Relaxed structures from a DFT study of one Na atom on free-standing graphene with a Stone-Wales defect

They can include metastable forms and reference structures, such as a clean host or a free molecule. Learned potentials proposed many of the starting structures, and made any amorphous part.

A slab (C72Na), relaxed in r2SCAN+rVV10:
73
Lattice="14.7285 0 0 -7.3642 12.7552 0 0 0 14" pbc="T T F"
C 6.696 8.71 5.72
C 6.631 10.081 5.658
C 4.189 10.158 5.724
C 5.407 10.791 5.659
C 5.464 8.039 5.799
C 4.224 8.756 5.8
C 7.954 8.088 5.92
C 3.024 10.937 5.927
C 7.709 10.931 5.915
C 5.6 12.146 5.929
C 11.796 0.252 6.117
C 6.766 5.979 6.134
C 5.514 6.668 6.061
C 7.993 6.681 6.064
C 3.013 8.112 6.062
C 1.792 8.852 6.135
C 9.131 8.887 6.057
C -5.682 10.341 6.097
C 1.788 10.266 6.068
C 7.038 12.214 6.097
C 3.131 12.355 6.065
C 9.257 0.322 6.22
C 9.23 5.987 6.207
C -4.351 8.177 6.213
C 0.568 10.99 6.21
C 9.288 1.732 6.309
C 11.812 1.686 6.339
C 10.551 2.414 6.339
C 8.033 3.867 6.335
C 6.794 4.582 6.333
C 9.265 4.565 6.295
C 4.3 6.021 6.328
C 3.06 6.737 6.328
C 10.428 6.735 6.262
C 0.568 8.177 6.331
C -3.144 8.909 6.3
C -0.67 8.892 6.332
C -3.183 10.344 6.333
C -0.68 10.308 6.294
C -4.443 11.074 6.328
C 0.618 12.401 6.267
C 6.747 0.359 6.411
C 8.044 2.451 6.379
C 10.509 3.848 6.369
C -3.065 6.023 6.407
C -1.901 8.193 6.372
C -1.922 11.027 6.366
C 6.796 1.77 6.465
C 5.569 3.908 6.53
C 11.714 4.58 6.458
C -1.868 6.771 6.46
C 0.595 6.779 6.528
C -1.891 12.438 6.457
C 4.235 0.407 6.613
C 0.311 0.563 6.555
C 13.045 2.418 6.563
C 5.575 2.494 6.605
C -1.769 3.87 6.615
C 4.347 4.646 6.6
C -0.631 6.076 6.602
C 1.846 6.09 6.599
C -4.428 12.512 6.553
C 1.758 0.619 6.749
C -0.352 1.838 6.748
C -0.594 4.67 6.749
C 4.338 1.825 6.751
C 3.136 4.005 6.871
C 1.895 4.722 6.87
C 1.951 1.974 7.03
C 3.171 2.604 6.957
C 0.725 2.681 7.025
C 0.663 4.052 6.956
Na -6.325 11.511 8.342

A slab (C72Na), relaxed in r2SCAN+rVV10:
73
Lattice="14.7285 0 0 -7.3642 12.7552 0 0 0 14" pbc="T T F"
C 6.633 10.072 5.792
C 5.403 10.782 5.793
C 6.694 8.7 5.92
C 4.185 10.148 5.921
C 5.464 8.033 6.048
C 4.222 8.75 6.048
C 7.717 10.928 6.029
C 5.603 12.148 6.03
C 7.954 8.083 6.118
C 3.021 10.931 6.12
C 11.792 0.254 6.243
C 9.132 8.887 6.222
C -5.679 10.34 6.242
C 7.052 12.217 6.179
C 3.128 12.353 6.223
C 5.515 6.667 6.333
C 7.991 6.679 6.283
C 3.014 8.111 6.333
C 1.787 10.261 6.285
C 9.253 0.32 6.385
C 6.765 5.978 6.383
C 9.229 5.984 6.403
C 10.427 6.732 6.44
C -4.352 8.175 6.383
C 1.792 8.849 6.384
C 0.565 10.986 6.405
C 0.614 12.397 6.442
C 9.285 1.73 6.471
C 11.81 1.686 6.469
C 10.548 2.411 6.49
C 10.507 3.845 6.532
C 8.031 3.864 6.538
C 9.263 4.562 6.484
C -3.146 8.907 6.471
C -0.672 8.888 6.539
C -3.189 10.342 6.491
C -0.683 10.304 6.486
C -1.926 11.024 6.534
C -4.447 11.072 6.469
C 6.743 0.356 6.581
C 6.792 1.766 6.647
C 8.041 2.448 6.562
C 6.794 4.578 6.567
C 11.714 4.576 6.618
C -3.066 6.019 6.58
C 4.301 6.021 6.607
C 3.061 6.737 6.607
C -1.869 6.767 6.647
C -1.903 8.189 6.562
C 0.566 8.174 6.568
C -1.896 12.434 6.62
C 0.319 0.556 6.668
C 13.047 2.413 6.692
C -4.436 12.506 6.692
C 4.228 0.401 6.767
C 5.573 2.488 6.803
C -1.769 3.864 6.766
C 5.569 3.903 6.763
C -0.634 6.071 6.803
C 0.593 6.776 6.763
C 1.757 0.609 6.872
C -0.353 1.827 6.872
C 4.334 1.816 6.927
C 4.346 4.641 6.852
C -0.597 4.662 6.927
C 1.844 6.086 6.853
C 3.166 2.59 7.137
C 0.658 4.038 7.137
C 3.132 3.995 7.093
C 1.891 4.711 7.093
C 1.947 1.958 7.172
C 0.72 2.666 7.172
Na 6.305 10.916 8.208

A slab (C72Na), relaxed in r2SCAN+rVV10:
73
Lattice="14.7285 0 0 -7.3642 12.7552 0 0 0 14" pbc="T T F"
C 6.7 8.716 5.714
C 6.639 10.087 5.658
C 4.193 10.164 5.71
C 5.413 10.792 5.657
C 5.468 8.045 5.781
C 4.227 8.761 5.779
C 7.957 8.096 5.919
C 3.024 10.941 5.911
C 7.715 10.93 5.933
C 5.608 12.15 5.92
C 5.516 6.674 6.036
C 3.014 8.118 6.034
C 1.787 10.271 6.049
C 11.793 0.258 6.099
C 6.767 5.986 6.114
C 7.994 6.689 6.055
C 1.792 8.857 6.112
C 9.131 8.897 6.062
C -5.683 10.349 6.117
C 7.054 12.209 6.104
C 3.128 12.359 6.054
C 9.254 0.328 6.207
C 9.23 5.995 6.201
C -4.352 8.186 6.215
C 0.567 10.995 6.195
C 9.285 1.739 6.295
C 11.808 1.697 6.329
C 10.546 2.423 6.331
C 8.032 3.874 6.318
C 6.795 4.588 6.309
C 9.263 4.573 6.285
C 4.301 6.026 6.295
C 3.061 6.741 6.295
C 10.427 6.743 6.26
C 0.567 8.183 6.309
C -3.147 8.918 6.301
C -0.67 8.898 6.319
C -0.682 10.314 6.282
C -3.188 10.352 6.333
C -4.449 11.08 6.338
C 0.616 12.406 6.253
C 6.745 0.365 6.396
C 6.794 1.776 6.445
C 8.042 2.458 6.361
C 10.507 3.857 6.361
C -3.066 6.031 6.402
C -1.903 8.2 6.366
C -1.925 11.033 6.36
C -1.894 12.443 6.448
C 5.57 3.913 6.501
C 11.714 4.589 6.451
C -1.868 6.778 6.451
C 0.596 6.785 6.503
C 4.233 0.411 6.604
C 0.329 0.558 6.561
C 13.046 2.429 6.552
C 5.574 2.5 6.581
C -1.768 3.88 6.606
C 4.348 4.652 6.566
C -0.63 6.083 6.585
C 1.847 6.095 6.567
C -4.432 12.514 6.559
C 1.765 0.622 6.746
C -0.346 1.84 6.748
C 4.339 1.829 6.731
C -0.591 4.678 6.734
C 3.138 4.01 6.839
C 1.898 4.727 6.84
C 3.175 2.61 6.933
C 0.667 4.057 6.935
C 1.957 1.978 7.011
C 0.732 2.687 7.017
Na 13.127 0.283 8.343

A slab (C72Na, net moment 1 μB), relaxed in r2SCAN+rVV10:
73
Lattice="14.7285 0 0 -7.3642 12.7552 0 0 0 14" pbc="T T F"
C 7.706 11.854 5.156
C -6.51 12.337 6.258
C 8.028 10.927 6.745
C 1.908 0.358 6.848
C -5.48 10.24 6.961
C -4.261 10.963 7.001
C -4.263 12.395 7.035
C 1.795 1.726 7.128
C 6.776 10.354 7.101
C 0.487 2.332 7.24
C 6.746 8.925 7.25
C 9.218 8.855 7.198
C -3.048 10.269 7.186
C 4.298 0.356 7.252
C -0.814 1.616 7.319
C 4.26 1.774 7.306
C 3.018 2.466 7.281
C 0.539 3.806 7.327
C 3.024 3.887 7.344
C 1.784 4.563 7.337
C -1.834 8.146 7.348
C -4.289 8.151 7.294
C 5.519 8.208 7.333
C 7.965 8.186 7.258
C -3.057 8.854 7.273
C 4.312 8.942 7.34
C 4.348 10.396 7.342
C -1.828 10.987 7.292
C 5.602 11.176 7.251
C -1.84 12.407 7.326
C 5.565 12.666 7.335
C 6.736 0.372 7.411
C 11.638 0.44 7.443
C 6.709 1.793 7.431
C 5.481 2.498 7.389
C 12.808 2.47 7.425
C -1.883 3.891 7.429
C 5.481 3.918 7.404
C -0.65 4.575 7.387
C 4.252 4.62 7.38
C 6.707 4.639 7.425
C -3.085 6.029 7.416
C -0.627 6.008 7.39
C 1.814 6.006 7.361
C 4.269 6.048 7.376
C 6.718 6.062 7.389
C 9.175 6.059 7.404
C -1.848 6.727 7.392
C 0.599 6.727 7.373
C 10.419 6.742 7.384
C 3.048 6.752 7.366
C 5.498 6.777 7.37
C 7.949 6.772 7.358
C 0.618 8.155 7.377
C 3.077 8.194 7.365
C -0.607 8.861 7.361
C 1.845 8.885 7.382
C -0.604 10.284 7.361
C 1.856 10.307 7.407
C 0.62 11.005 7.41
C 3.086 11.041 7.408
C 0.604 12.424 7.437
C 9.184 0.392 7.472
C 9.146 1.808 7.495
C 11.557 1.84 7.476
C 7.925 2.513 7.474
C 10.357 2.531 7.501
C 7.929 3.933 7.46
C 10.378 3.942 7.483
C 9.158 4.647 7.461
C 11.623 4.616 7.454
C 3.06 12.453 7.451
Na -7.111 12.527 8.844

A slab (C72Na, net moment 1 μB), relaxed in r2SCAN+rVV10:
73
Lattice="14.7285 0 0 -7.3642 12.7552 0 0 0 14" pbc="T T F"
Na 13.611 1.066 5.719
C 1.032 0.108 5.985
C -6.584 12.197 7.078
C 1.914 0.354 7.46
C 7.999 10.922 7.695
C -4.245 12.384 7.691
C -5.507 10.252 7.841
C -4.268 10.969 7.765
C 4.301 0.344 7.942
C 1.78 1.707 7.897
C 4.253 1.764 8.023
C 3.001 2.448 8.037
C -3.059 10.264 7.95
C 6.765 10.339 7.976
C -1.836 10.977 8.027
C -1.843 12.394 8.047
C 6.731 0.361 8.143
C 0.487 2.305 8.069
C 5.468 2.484 8.134
C 3.011 3.869 8.137
C 1.773 4.548 8.147
C -4.304 8.147 8.118
C -1.848 8.138 8.137
C 7.955 8.182 8.134
C -3.07 8.848 8.068
C -0.617 8.851 8.13
C 4.303 8.931 8.148
C 6.735 8.91 8.119
C 9.201 8.857 8.061
C -0.612 10.271 8.108
C 4.338 10.389 8.129
C 5.591 11.171 8.062
C 5.568 12.661 8.106
C 9.174 0.382 8.213
C 11.628 0.428 8.189
C -0.825 1.584 8.153
C 6.7 1.78 8.171
C 9.134 1.797 8.247
C 7.914 2.501 8.232
C 12.801 2.454 8.237
C 0.533 3.787 8.151
C -1.893 3.879 8.243
C 5.469 3.906 8.186
C 7.919 3.922 8.25
C -0.657 4.561 8.208
C 4.239 4.604 8.176
C 6.695 4.627 8.228
C -3.096 6.022 8.228
C -0.637 5.995 8.198
C 1.803 5.993 8.167
C 4.258 6.034 8.188
C 9.162 6.05 8.237
C 6.708 6.05 8.223
C -1.859 6.717 8.195
C 0.589 6.715 8.173
C 3.037 6.74 8.17
C 10.407 6.737 8.208
C 5.486 6.764 8.2
C 7.938 6.761 8.209
C 0.608 8.144 8.157
C 3.068 8.183 8.16
C 5.507 8.194 8.17
C 1.835 8.873 8.156
C 1.844 10.295 8.162
C 0.611 10.992 8.153
C 3.074 11.031 8.163
C 0.596 12.413 8.176
C 3.05 12.441 8.19
C 11.544 1.828 8.254
C 10.345 2.521 8.275
C 10.367 3.931 8.281
C 9.146 4.636 8.269
C 11.613 4.606 8.262

A slab (C72Na, net moment 1 μB), relaxed in r2SCAN+rVV10:
73
Lattice="14.7285 0 0 -7.3642 12.7552 0 0 0 14" pbc="T T F"
Na 12.925 1.046 5.714
C -7.189 12.654 5.971
C -6.553 12.286 7.101
C 1.909 0.316 7.632
C 8.044 10.943 7.632
C 1.798 1.693 7.868
C -5.487 10.247 7.852
C 6.796 10.35 7.868
C -4.256 10.959 7.878
C -4.254 12.382 7.852
C 4.307 0.347 8.028
C 4.265 1.763 8.045
C 0.486 2.298 8.02
C 3.017 2.445 8.008
C 7.969 8.178 8.045
C 6.754 8.918 8.007
C 9.216 8.85 8.028
C -3.048 10.262 8.037
C 5.616 11.184 8.019
C -0.816 1.593 8.132
C 5.484 2.488 8.129
C 0.541 3.781 8.104
C 3.026 3.868 8.078
C 5.484 3.906 8.138
C 1.785 4.544 8.09
C 4.253 4.605 8.112
C 1.817 5.99 8.12
C 4.272 6.036 8.114
C 6.723 6.051 8.138
C 3.052 6.74 8.114
C 5.502 6.768 8.112
C 7.951 6.76 8.129
C -4.29 8.144 8.117
C 3.084 8.185 8.12
C 5.527 8.198 8.078
C -3.058 8.843 8.109
C 4.32 8.935 8.09
C 4.359 10.395 8.103
C -1.824 10.98 8.108
C -1.835 12.397 8.116
C 5.576 12.664 8.131
C 6.743 0.363 8.184
C 9.186 0.383 8.247
C 11.64 0.427 8.236
C 6.713 1.783 8.187
C 7.927 2.503 8.234
C 12.814 2.46 8.237
C -1.881 3.882 8.229
C 7.932 3.923 8.218
C -0.645 4.559 8.179
C 6.711 4.628 8.17
C 9.16 4.637 8.235
C 11.625 4.607 8.248
C -3.084 6.021 8.215
C -0.623 5.995 8.182
C 9.175 6.049 8.187
C -1.845 6.715 8.194
C 0.602 6.713 8.152
C 10.42 6.733 8.184
C -1.834 8.136 8.163
C 0.621 8.144 8.161
C -0.604 8.851 8.163
C 1.85 8.876 8.152
C -0.599 10.274 8.162
C 1.86 10.296 8.181
C 0.625 10.994 8.194
C 3.092 11.033 8.178
C 0.607 12.414 8.215
C 3.061 12.442 8.228
C 9.146 1.797 8.268
C 11.556 1.83 8.276
C 10.359 2.522 8.286
C 10.38 3.934 8.268
